Relaxed point defects in Pd3S (Cmcm)

Each is one defect in a periodic cell, named by the atoms that it adds and removes. Nearby atoms may have rearranged, and its site needn't be the most stable one. Unless it was free, the lattice is the bulk crystal's, which may come from another functional.

One Pd vacancy (Pd47S16), relaxed in r2SCAN:
63
Lattice="0 10.7057 0 -7.3568 -5.3528 -6.4101 -7.3568 5.3528 6.4101" pbc="T T T"
Pd -7.361 0.006 -6.403
Pd -7.346 5.344 -6.391
Pd -8.762 -3.507 -4.808
S -7.355 -1.657 -4.808
Pd -8.79 1.848 -4.808
Pd -5.921 1.853 -4.808
S -7.354 3.697 -4.808
Pd -3.715 -2.684 -3.224
Pd -7.361 0.006 -3.213
Pd -11.038 2.678 -3.199
Pd -3.682 2.672 -3.205
Pd -7.346 5.344 -3.224
S -11.033 -1.03 -1.6
S -3.675 -1.03 -1.617
Pd -12.46 0.831 -1.607
Pd -9.607 0.828 -1.594
Pd -5.108 0.825 -1.6
Pd -2.238 0.827 -1.584
S -7.351 1.654 -1.599
Pd -8.788 3.496 -1.588
Pd -5.926 3.51 -1.596
S -11.032 4.323 -1.588
S -3.676 4.323 -1.606
Pd -12.465 6.178 -1.605
Pd -9.594 6.18 -1.621
Pd -5.103 6.184 -1.599
Pd -2.251 6.181 -1.611
S -7.34 7.004 -1.636
Pd -8.779 8.853 -1.609
Pd -5.931 8.866 -1.603
Pd -7.364 0.004 0.006
Pd -11.072 2.669 0.019
Pd -3.677 2.674 0.002
Pd -7.361 5.363 -0.006
Pd -11.038 8.025 0
Pd -3.681 8.031 -0.006
Pd -8.801 1.851 1.603
Pd -5.929 1.854 1.603
S -7.361 3.716 1.603
Pd -12.503 4.463 1.603
Pd -9.618 4.523 1.603
Pd -5.106 4.53 1.603
Pd -2.244 4.514 1.603
S -11.049 6.361 1.603
S -3.672 6.382 1.603
Pd -8.796 7.202 1.603
Pd -5.927 7.205 1.603
S -7.362 9.055 1.603
Pd -9.62 9.874 1.603
Pd -5.106 9.885 1.603
Pd -2.252 9.869 1.603
Pd -12.469 9.951 1.603
S -11.024 11.74 1.603
S -3.662 11.73 1.603
Pd -3.677 2.674 3.203
Pd -7.361 5.363 3.211
Pd -7.364 10.71 3.199
S -7.34 7.004 4.841
Pd -8.779 8.853 4.814
Pd -5.931 8.866 4.808
S -7.351 12.359 4.804
Pd -8.788 14.202 4.793
Pd -5.926 14.216 4.801

One S vacancy (Pd48S15), relaxed in r2SCAN:
63
Lattice="0 10.7057 0 -7.3568 -5.3528 -6.4101 -7.3568 5.3528 6.4101" pbc="T T T"
Pd -7.357 -5.313 -6.394
Pd -7.357 0.029 -6.268
Pd -8.757 -3.409 -4.808
Pd -5.957 -3.409 -4.808
Pd -8.809 1.88 -4.808
Pd -5.905 1.88 -4.808
S -7.357 3.72 -4.808
Pd -7.357 0.029 -3.347
Pd -7.357 5.393 -3.221
Pd -8.76 8.86 -1.827
Pd -5.953 8.86 -1.827
Pd -9.593 0.816 -1.692
Pd -5.12 0.816 -1.692
S -7.357 1.599 -1.677
S -11.043 -1.03 -1.62
S -3.67 -1.03 -1.62
Pd -12.458 0.838 -1.611
Pd -2.256 0.838 -1.611
Pd -8.77 3.49 -1.626
Pd -5.944 3.49 -1.626
S -11.027 4.323 -1.585
S -3.686 4.323 -1.585
Pd -9.612 6.191 -1.594
Pd -5.101 6.191 -1.594
S -7.357 7.02 -1.645
Pd -12.477 6.169 -1.513
Pd -2.237 6.169 -1.513
Pd -7.357 -0.026 -0.054
Pd -11.004 2.66 0.005
Pd -3.709 2.66 0.005
Pd -7.357 5.358 -0.02
Pd -11.005 8.053 0.004
Pd -3.708 8.053 0.004
Pd -8.761 1.835 1.603
Pd -5.953 1.835 1.603
S -7.357 3.72 1.603
Pd -12.503 4.536 1.603
Pd -9.604 4.522 1.603
Pd -5.11 4.522 1.603
Pd -2.211 4.536 1.603
S -11.035 6.383 1.603
S -3.679 6.383 1.603
Pd -8.774 7.198 1.603
Pd -5.94 7.198 1.603
S -7.357 9.063 1.603
Pd -12.457 9.918 1.603
Pd -9.6 9.894 1.603
Pd -5.113 9.894 1.603
Pd -2.256 9.918 1.603
S -11.039 11.738 1.603
S -3.674 11.738 1.603
Pd -7.357 5.358 3.225
Pd -11.005 8.053 3.201
Pd -3.708 8.053 3.201
Pd -11.004 13.365 3.2
Pd -3.709 13.365 3.2
Pd -7.357 10.68 3.259
Pd -8.77 14.195 4.831
Pd -5.944 14.195 4.831
S -7.357 7.02 4.85
S -7.357 12.304 4.882
Pd -8.76 8.86 5.032
Pd -5.953 8.86 5.032
